Relaxed structures: I4/mmm Ba4Sb2O(101) on P-421m BaTe3(101)

3 cells of Ba4Sb2O(101) on 2 of BaTe3(101), with [1-3-1] along [1-1-1]; the film is strained by +1.2% and −3.9% in the plane and +1.1% along its normal. The learned potential PET-MAD placed the film on the substrate, for up to three pairs of terminations. DFT then relaxed up to 6 Å on each side of the interface, with the rest of the substrate held and the rest of the film rigid, and the same atoms of each slab alone.

The interface (84 Ba, 15 O, 30 Sb and 72 Te atoms), relaxed in r2SCAN+rVV10:
201
Lattice="7.9709 9.1174 0 -7.9709 9.1174 0 0 0 64" pbc="T T F"
Te -2.35 10.154 7.604
Te 5.621 10.154 7.604
Ba -3.897 7.283 8.784
Ba 4.074 7.283 8.784
Te 2.45 4.04 9.14
Te 0.132 6.874 9.081
Te 2.45 13.157 9.14
Te 0.132 15.991 9.081
Te -1.616 4.738 9.569
Te -1.616 13.856 9.569
Te -3.819 11.017 9.8
Te 4.152 11.017 9.8
Ba -0.021 1.724 10.331
Ba -0.021 10.841 10.331
Te -6.293 7.636 11.281
Te 1.678 7.636 11.281
Te -2.284 8.207 11.66
Te 5.687 8.207 11.66
Ba -3.987 5.025 12.345
Ba 3.984 5.025 12.345
Te 0.013 4.834 12.813
Te 0.014 13.951 12.813
Te -5.586 11.062 13.128
Te 2.385 11.062 13.128
Te -1.601 2.645 13.481
Te -1.601 11.763 13.481
Te -3.985 8.857 13.803
Te 3.985 8.857 13.803
Ba 0 8.596 14.272
Ba 0 17.713 14.272
Te 1.601 5.444 15.036
Te 1.601 14.562 15.036
Te -2.385 6.114 15.444
Te -2.385 15.232 15.444
Ba -3.985 12.08 16.207
Ba 3.985 12.08 16.207
Te 0 2.702 16.677
Te 0 11.819 16.677
Te -5.586 8.913 16.998
Te 2.385 8.913 16.998
Te -1.601 9.614 17.351
Te 6.37 9.614 17.351
Te -3.985 6.708 17.672
Te 3.985 6.708 17.672
Ba 0 6.447 18.142
Ba 0 15.564 18.142
Te 1.601 3.295 18.905
Te 1.601 12.413 18.905
Te -2.385 3.965 19.314
Te -2.385 13.083 19.314
Ba -3.985 9.931 20.077
Ba 3.985 9.931 20.077
Te 0 0.553 20.547
Te 0 9.67 20.547
Te -5.586 6.764 20.868
Te 2.385 6.764 20.868
Te -1.601 7.465 21.221
Te 6.37 7.465 21.221
Te -3.985 4.559 21.542
Te 3.985 4.559 21.542
Ba 0 4.298 22.012
Ba 0 13.415 22.012
Te -6.37 10.264 22.775
Te 1.601 10.264 22.775
Te -2.385 10.934 23.183
Te 5.586 10.934 23.183
Ba -3.985 7.782 23.947
Ba 3.985 7.782 23.947
Te 0 7.521 24.416
Te 0 16.639 24.416
Te 2.385 4.615 24.738
Te 2.385 13.733 24.738
Te -1.642 5.342 24.979
Te -1.537 14.404 25.137
Te 3.99 11.526 25.391
Te -3.944 11.573 25.41
Ba 0.067 11.234 25.798
Ba -0.009 2.305 26.076
Te 1.629 8.148 26.629
Te -6.272 8.188 26.551
Te 5.646 8.738 26.864
Te -2.278 8.811 27.212
Ba 3.868 5.692 27.703
Ba -3.757 5.571 27.799
Te 0.097 4.856 28.659
Te 2.16 11.608 28.75
Te -5.572 11.636 28.976
Te 4.031 9.224 29.076
Te -1.812 2.824 29.184
Te -3.972 9.271 29.389
Ba -0.039 17.683 29.514
Ba 0.171 8.342 29.81
Te 1.191 14.216 29.865
Te -1.576 14.544 30.026
Te 2.682 6.249 31.087
Te -2.412 6.442 31.122
Ba -2.996 11.825 31.751
Ba 3.292 11.852 31.924
Ba 0.301 2.926 31.983
Sb 2.729 8.558 32.768
Sb -2.379 8.636 32.938
Sb 0.216 17.896 32.97
Ba -5.27 6.356 33.172
Ba -2.38 15.458 33.259
Ba 0.155 6.176 33.505
Sb 0.222 12.915 34.082
Sb -2.422 3.818 34.325
Sb 2.901 3.819 34.339
Ba -5.209 9.672 35.307
Ba 0.19 9.695 35.27
Ba 5.654 9.683 35.312
O -5.133 6.914 35.845
O 0.208 6.907 35.946
O 5.532 6.947 35.876
Ba -2.522 6.791 36.03
Ba 2.901 6.818 36.018
Ba 0.212 15.875 35.966
Ba 2.844 13.061 36.726
Ba -2.424 13.06 36.751
Ba 0.219 3.969 36.888
Sb 0.208 0.705 37.893
Sb -2.449 9.822 37.893
Sb 2.865 9.822 37.893
Ba -5.111 7.507 38.553
Ba 0.203 7.507 38.553
Ba 5.517 7.507 38.553
Sb -2.456 5.19 39.213
Sb 2.858 5.19 39.213
Sb 0.201 14.308 39.213
Ba -5.106 11.086 40.263
Ba 0.208 11.086 40.263
Ba 5.521 11.086 40.263
O -5.11 8.202 41.105
Ba -2.453 8.206 41.105
O 0.204 8.202 41.105
Ba 2.86 8.206 41.105
O 5.518 8.202 41.105
Ba 0.204 17.323 41.105
Ba 0.201 5.322 41.945
Ba -2.456 14.439 41.945
Ba 2.858 14.439 41.945
Sb 0.208 2.102 42.995
Sb -2.449 11.219 42.995
Sb 2.865 11.219 42.995
Ba -5.111 8.904 43.655
Ba 0.203 8.904 43.655
Ba 5.517 8.904 43.655
Sb -2.456 6.587 44.315
Sb 2.858 6.587 44.315
Sb 0.201 15.705 44.315
Ba -2.449 3.366 45.364
Ba 2.865 3.366 45.364
Ba 0.208 12.483 45.364
Ba 0.203 0.485 46.207
O -5.11 9.599 46.206
Ba -2.453 9.602 46.207
O 0.204 9.599 46.206
Ba 2.861 9.602 46.207
O 5.518 9.599 46.206
Ba -5.113 6.719 47.047
Ba 0.201 6.719 47.047
Ba 5.515 6.719 47.047
Sb 0.208 3.499 48.096
Sb -2.449 12.616 48.096
Sb 2.865 12.616 48.096
Ba -5.111 10.301 48.756
Ba 0.203 10.301 48.756
Ba 5.517 10.301 48.756
Sb -2.456 7.984 49.417
Sb 2.858 7.984 49.417
Sb 0.201 17.102 49.417
Ba -2.449 4.763 50.466
Ba 2.865 4.763 50.466
Ba 0.208 13.88 50.466
Ba 0.204 1.882 51.308
O -5.11 10.996 51.308
Ba -2.453 10.999 51.308
O 0.204 10.996 51.308
Ba 2.86 11 51.308
O 5.518 10.996 51.308
Ba -5.112 8.136 52.112
Ba 0.202 8.136 52.112
Ba 5.516 8.136 52.112
Sb 0.204 4.858 53.249
Sb -2.453 13.976 53.249
Sb 2.861 13.976 53.249
Ba -5.109 11.494 53.935
Ba 0.205 11.494 53.935
Ba 5.519 11.494 53.935
Sb -7.767 9.336 54.413
Sb -2.453 9.335 54.413
Sb 2.861 9.336 54.413
Ba -2.453 5.976 55.244
Ba 2.861 5.976 55.244
Ba 0.204 15.093 55.244
O -2.452 3.698 56.172
O 2.862 3.698 56.172
O 0.205 12.816 56.172
Ba 0.204 3.036 56.402
Ba -2.453 12.153 56.402
Ba 2.861 12.153 56.402

The strained slab of I4/mmm Ba4Sb2O(101) alone (60 Ba, 15 O and 30 Sb atoms), relaxed in r2SCAN+rVV10:
105
Lattice="7.9709 9.1174 0 -7.9709 9.1174 0 0 0 38.4" pbc="T T F"
Ba 0.192 2.526 7.097
Ba -2.466 11.644 7.098
Ba 2.848 11.644 7.094
Sb -2.464 8.617 8.027
Sb 2.849 8.618 8.029
Sb 0.19 17.735 8.027
Ba -5.123 6.416 8.175
Ba 0.193 6.415 8.175
Ba 5.504 6.414 8.175
Sb -2.467 3.876 8.857
Sb 2.847 3.873 8.861
Sb 0.192 12.992 8.858
Ba -5.122 9.757 10.203
Ba 0.191 9.763 10.202
Ba 5.505 9.767 10.202
O -5.124 6.696 10.779
O 0.191 6.69 10.78
O 5.504 6.686 10.782
Ba -2.464 6.788 10.893
Ba 2.848 6.79 10.894
Ba 0.189 15.906 10.892
Ba 0.194 4.025 11.639
Ba -2.468 13.143 11.639
Ba 2.846 13.144 11.639
Sb 0.194 0.71 12.778
Sb -2.462 9.828 12.778
Sb 2.851 9.828 12.778
Ba -5.124 7.513 13.438
Ba 0.189 7.513 13.438
Ba 5.503 7.513 13.438
Sb -2.469 5.196 14.099
Sb 2.844 5.196 14.099
Sb 0.187 14.313 14.099
Ba -5.12 11.092 15.148
Ba 0.194 11.092 15.148
Ba 5.508 11.092 15.148
O -5.124 8.208 15.99
Ba -2.467 8.211 15.99
O 0.19 8.208 15.99
Ba 2.847 8.211 15.99
O 5.504 8.208 15.99
Ba 0.19 17.328 15.99
Ba 0.187 5.327 16.831
Ba -2.469 14.445 16.831
Ba 2.844 14.445 16.831
Sb 0.194 2.107 17.88
Sb -2.463 11.225 17.88
Sb 2.851 11.225 17.88
Ba -5.124 8.91 18.54
Ba 0.19 8.91 18.54
Ba 5.503 8.91 18.54
Sb -2.469 6.593 19.2
Sb 2.844 6.593 19.2
Sb 0.187 15.71 19.2
Ba -2.463 3.371 20.25
Ba 2.851 3.371 20.25
Ba 0.194 12.489 20.25
Ba 0.19 0.491 21.092
O -5.124 9.605 21.092
Ba -2.467 9.608 21.092
O 0.19 9.605 21.092
Ba 2.847 9.608 21.092
O 5.504 9.605 21.092
Ba -5.127 6.724 21.932
Ba 0.187 6.724 21.932
Ba 5.501 6.724 21.932
Sb 0.194 3.504 22.982
Sb -2.462 12.622 22.982
Sb 2.851 12.622 22.982
Ba -5.124 10.307 23.642
Ba 0.19 10.307 23.642
Ba 5.503 10.307 23.642
Sb -2.469 7.99 24.302
Sb 2.844 7.99 24.302
Sb 0.187 17.107 24.302
Ba -2.463 4.768 25.351
Ba 2.851 4.768 25.351
Ba 0.194 13.886 25.351
Ba 0.19 1.888 26.194
O -5.124 11.002 26.193
Ba -2.467 11.005 26.194
O 0.19 11.002 26.193
Ba 2.847 11.005 26.194
O 5.504 11.002 26.193
Ba -5.126 8.142 26.997
Ba 0.188 8.142 26.997
Ba 5.502 8.142 26.997
Sb 0.19 4.864 28.134
Sb -2.467 13.981 28.134
Sb 2.847 13.981 28.134
Ba -5.122 11.5 28.82
Ba 0.192 11.5 28.82
Ba 5.506 11.5 28.82
Sb 0.19 0.224 29.299
Sb -2.467 9.341 29.299
Sb 2.847 9.341 29.299
Ba -2.466 5.981 30.13
Ba 2.848 5.981 30.13
Ba 0.19 15.099 30.13
O -2.465 3.704 31.057
O 2.849 3.704 31.057
O 0.192 12.821 31.057
Ba 0.19 3.041 31.288
Ba -2.467 12.159 31.288
Ba 2.847 12.159 31.288

The interface (84 Ba, 15 O, 30 Sb and 72 Te atoms), relaxed in r2SCAN+rVV10:
201
Lattice="7.9709 9.1174 0 -7.9709 9.1174 0 0 0 61.44" pbc="T T F"
Te -2.35 10.154 6.502
Te 5.621 10.154 6.502
Ba -3.897 7.283 7.681
Ba 4.074 7.283 7.681
Te 2.45 4.04 8.038
Te 0.132 6.874 7.979
Te 2.45 13.157 8.038
Te 0.132 15.991 7.979
Te -1.616 4.738 8.466
Te -1.616 13.856 8.466
Te -3.819 11.017 8.697
Te 4.152 11.017 8.697
Ba -0.021 1.724 9.229
Ba -0.021 10.841 9.229
Te -6.293 7.636 10.179
Te 1.678 7.636 10.179
Te -2.284 8.207 10.558
Te 5.687 8.207 10.558
Ba -3.987 5.025 11.243
Ba 3.984 5.025 11.243
Te 0.013 4.834 11.711
Te 0.014 13.951 11.711
Te -5.586 11.062 12.026
Te 2.385 11.062 12.026
Te -1.601 2.645 12.379
Te -1.601 11.763 12.379
Te -3.985 8.857 12.7
Te 3.985 8.857 12.7
Ba 0 8.596 13.17
Ba 0 17.713 13.17
Te 1.601 5.444 13.933
Te 1.601 14.562 13.933
Te -2.385 6.114 14.342
Te -2.385 15.232 14.342
Ba -3.985 12.08 15.105
Ba 3.985 12.08 15.105
Te 0 2.702 15.575
Te 0 11.819 15.575
Te -5.586 8.913 15.896
Te 2.385 8.913 15.896
Te -1.601 9.614 16.249
Te 6.37 9.614 16.249
Te -3.985 6.708 16.57
Te 3.985 6.708 16.57
Ba 0 6.447 17.04
Ba 0 15.564 17.04
Te 1.601 3.295 17.803
Te 1.601 12.413 17.803
Te -2.385 3.965 18.211
Te -2.385 13.083 18.211
Ba -3.985 9.931 18.975
Ba 3.985 9.931 18.975
Te 0 0.553 19.444
Te 0 9.67 19.444
Te -5.586 6.764 19.766
Te 2.385 6.764 19.766
Te -1.601 7.465 20.119
Te 6.37 7.465 20.119
Te -3.985 4.559 20.44
Te 3.985 4.559 20.44
Ba 0 4.298 20.91
Ba 0 13.415 20.91
Te -6.37 10.264 21.673
Te 1.601 10.264 21.673
Te -2.385 10.934 22.081
Te 5.586 10.934 22.081
Ba -3.985 7.782 22.844
Ba 3.985 7.782 22.844
Te 0 7.521 23.314
Te 0 16.639 23.314
Te 2.385 4.615 23.635
Te 2.385 13.733 23.635
Te -1.667 5.333 23.861
Te -1.581 14.449 23.962
Te 3.97 11.516 24.265
Te -3.985 11.554 24.254
Ba -0.012 11.299 24.879
Ba -0.142 2.333 25.146
Te 1.713 8.099 25.581
Te -6.38 8.227 25.562
Te -2.286 8.568 25.871
Ba -4.076 5.532 26.569
Ba 4.209 5.687 26.632
Te 6.727 8.448 26.957
Te 0.007 5.251 27.439
Te -3.986 9.853 27.624
Te 2.006 3.306 27.812
Te 2.252 11.671 27.834
Te 4.044 8.876 27.922
Te -1.882 12.179 28.03
Te -1.981 3.447 28.13
Te 0.488 13.942 28.052
Ba -0.256 8.972 28.651
Ba -6.151 7.889 29.756
Te -2.932 6.805 30.102
Ba 6.892 9.912 30.112
Te 1.081 6.537 30.699
Ba 2.564 9.799 30.824
O -5.658 10.024 30.91
Ba -3.037 10.128 30.879
O -0.266 10.249 30.873
O 4.901 10.52 31.214
Ba -0.224 12.764 31.444
Ba 2.141 3.503 31.572
Ba -2.94 3.796 31.807
Sb -0.275 16.116 32.637
Sb -3.152 7.096 32.904
Sb 2.464 6.812 33.104
Ba -0.246 9.149 33.163
Ba 5.119 9.262 33.384
Ba -5.863 9.398 33.359
Sb -0.383 2.615 34.02
Sb 2.299 11.649 33.952
Sb -2.978 11.655 33.958
Ba -2.846 14.841 35.033
Ba 2.183 14.896 35.036
Ba -0.302 5.801 35.185
O -5.653 8.687 35.903
Ba -2.997 8.684 35.903
O -0.339 8.687 35.903
Ba 2.317 8.684 35.903
O 4.974 8.687 35.903
Ba -0.34 17.801 35.903
Ba -5.656 11.568 36.743
Ba -0.342 11.568 36.743
Ba 4.972 11.568 36.743
Sb -2.992 5.67 37.793
Sb 2.322 5.67 37.793
Sb -0.335 14.787 37.793
Ba -5.654 7.985 38.453
Ba -0.34 7.985 38.453
Ba 4.974 7.985 38.453
Sb -0.342 1.184 39.113
Sb -2.999 10.302 39.113
Sb 2.315 10.302 39.113
Ba -0.336 4.406 40.162
Ba -2.993 13.523 40.162
Ba 2.321 13.523 40.162
O -5.653 7.29 41.004
Ba -2.997 7.287 41.005
O -0.339 7.29 41.004
Ba 2.317 7.287 41.005
O 4.974 7.29 41.004
Ba -0.34 16.404 41.005
Ba -5.656 10.171 41.845
Ba -0.342 10.171 41.845
Ba 4.972 10.171 41.845
Sb -2.992 4.273 42.894
Sb 2.322 4.273 42.894
Sb -0.335 13.39 42.894
Ba -5.654 6.588 43.554
Ba -0.34 6.588 43.554
Ba 4.974 6.588 43.554
Sb -2.999 8.905 44.215
Sb 2.315 8.905 44.215
Sb 7.629 8.905 44.215
Ba -0.336 3.009 45.264
Ba -2.993 12.126 45.264
Ba 2.321 12.126 45.264
Ba -2.997 5.89 46.106
O -0.339 5.893 46.106
Ba 2.317 5.89 46.106
O 4.974 5.893 46.106
Ba -0.34 15.007 46.106
O 2.318 15.01 46.106
Ba -5.656 8.773 46.947
Ba -0.342 8.773 46.947
Ba 4.972 8.773 46.947
Sb 2.322 2.876 47.996
Sb -0.335 11.993 47.996
Sb 4.979 11.993 47.996
Ba -0.34 5.191 48.656
Ba -2.997 14.309 48.656
Ba 2.317 14.309 48.656
Sb -2.999 7.508 49.317
Sb 2.315 7.508 49.317
Sb -0.342 16.625 49.317
Ba -0.336 1.684 50.441
Ba -2.993 10.802 50.441
Ba 2.321 10.802 50.441
Ba -2.994 4.466 51.189
Ba 2.32 4.466 51.189
Ba -0.337 13.584 51.189
O -0.34 4.392 51.332
O -2.996 13.51 51.332
O 2.317 13.51 51.332
Ba -5.655 7.442 51.88
Ba -0.341 7.442 51.88
Ba 4.973 7.442 51.88
Sb -5.656 10.671 53.202
Sb -0.342 10.671 53.202
Sb 4.972 10.671 53.202
Ba -0.337 4.108 53.938
Ba -2.994 13.225 53.938
Ba 2.32 13.225 53.938
Sb -2.996 6.283 54.051
Sb 2.318 6.283 54.051
Sb -0.339 15.401 54.051
Ba -3.001 9.313 54.967
Ba 2.313 9.313 54.967
Ba 7.627 9.313 54.967

The strained slab of I4/mmm Ba4Sb2O(101) alone (60 Ba, 15 O and 30 Sb atoms), relaxed in r2SCAN+rVV10:
105
Lattice="7.9709 9.1174 0 -7.9709 9.1174 0 0 0 38.4" pbc="T T F"
Ba -0.284 0.81 7.118
Ba -2.944 9.927 7.118
Ba 2.373 9.929 7.118
O -5.817 10.578 7.348
O -0.506 10.578 7.348
O 4.811 10.577 7.347
Ba -3.025 3.738 8.345
Ba 2.288 3.738 8.345
Ba -0.37 12.855 8.345
Sb -2.979 7.07 9.111
Sb 2.336 7.071 9.11
Sb -0.32 16.188 9.11
Ba -5.629 9.23 9.589
Ba -0.316 9.229 9.587
Ba 4.999 9.229 9.587
Sb -0.362 2.581 10.307
Sb -3.02 11.699 10.307
Sb 2.295 11.698 10.305
Ba -0.341 5.874 11.421
Ba 4.973 5.874 11.421
Ba 2.316 14.991 11.42
O -5.654 8.713 12.222
Ba -2.997 8.71 12.222
O -0.34 8.713 12.222
Ba 2.317 8.71 12.222
O 4.974 8.713 12.222
Ba -0.34 17.827 12.222
Ba -5.657 11.594 13.062
Ba -0.343 11.594 13.062
Ba 4.971 11.594 13.062
Sb -2.993 5.696 14.112
Sb 2.321 5.696 14.112
Sb -0.336 14.813 14.112
Ba -5.655 8.011 14.772
Ba -0.341 8.011 14.772
Ba 4.973 8.011 14.772
Sb -0.343 1.21 15.432
Sb -3 10.328 15.432
Sb 2.314 10.328 15.432
Ba -0.336 4.432 16.482
Ba -2.993 13.549 16.482
Ba 2.321 13.549 16.482
O -5.654 7.316 17.324
Ba -2.997 7.313 17.324
O -0.34 7.316 17.324
Ba 2.317 7.313 17.324
O 4.974 7.316 17.324
Ba -0.34 16.43 17.324
Ba -5.657 10.197 18.164
Ba -0.343 10.197 18.164
Ba 4.971 10.197 18.164
Sb -2.993 4.299 19.214
Sb 2.321 4.299 19.214
Sb -0.336 13.416 19.214
Ba -5.655 6.614 19.874
Ba -0.341 6.614 19.874
Ba 4.973 6.614 19.874
Sb -3 8.931 20.534
Sb 2.314 8.931 20.534
Sb 7.628 8.931 20.534
Ba -0.336 3.035 21.583
Ba -2.993 12.152 21.583
Ba 2.321 12.152 21.583
Ba -2.997 5.916 22.426
O -0.34 5.919 22.425
Ba 2.317 5.916 22.426
O 4.974 5.919 22.425
Ba -0.34 15.033 22.426
O 2.317 15.036 22.425
Ba -5.657 8.799 23.266
Ba -0.343 8.799 23.266
Ba 4.971 8.799 23.266
Sb 2.321 2.902 24.315
Sb -0.336 12.019 24.315
Sb 4.978 12.019 24.315
Ba -0.341 5.217 24.975
Ba -2.998 14.335 24.975
Ba 2.316 14.335 24.975
Sb -3 7.534 25.636
Sb 2.314 7.534 25.636
Sb -0.343 16.651 25.636
Ba -0.337 1.71 26.76
Ba -2.994 10.828 26.76
Ba 2.32 10.828 26.76
Ba -2.995 4.492 27.508
Ba 2.319 4.492 27.508
Ba -0.338 13.61 27.508
O -0.34 4.418 27.651
O -2.997 13.536 27.651
O 2.317 13.536 27.651
Ba -5.656 7.468 28.199
Ba -0.342 7.468 28.199
Ba 4.972 7.468 28.199
Sb -5.657 10.697 29.521
Sb -0.343 10.697 29.521
Sb 4.971 10.697 29.521
Ba -0.337 4.134 30.258
Ba -2.994 13.251 30.258
Ba 2.32 13.251 30.258
Sb -2.997 6.309 30.37
Sb 2.317 6.309 30.37
Sb -0.34 15.427 30.37
Ba -3.002 9.339 31.286
Ba 2.312 9.339 31.286
Ba 7.626 9.339 31.286
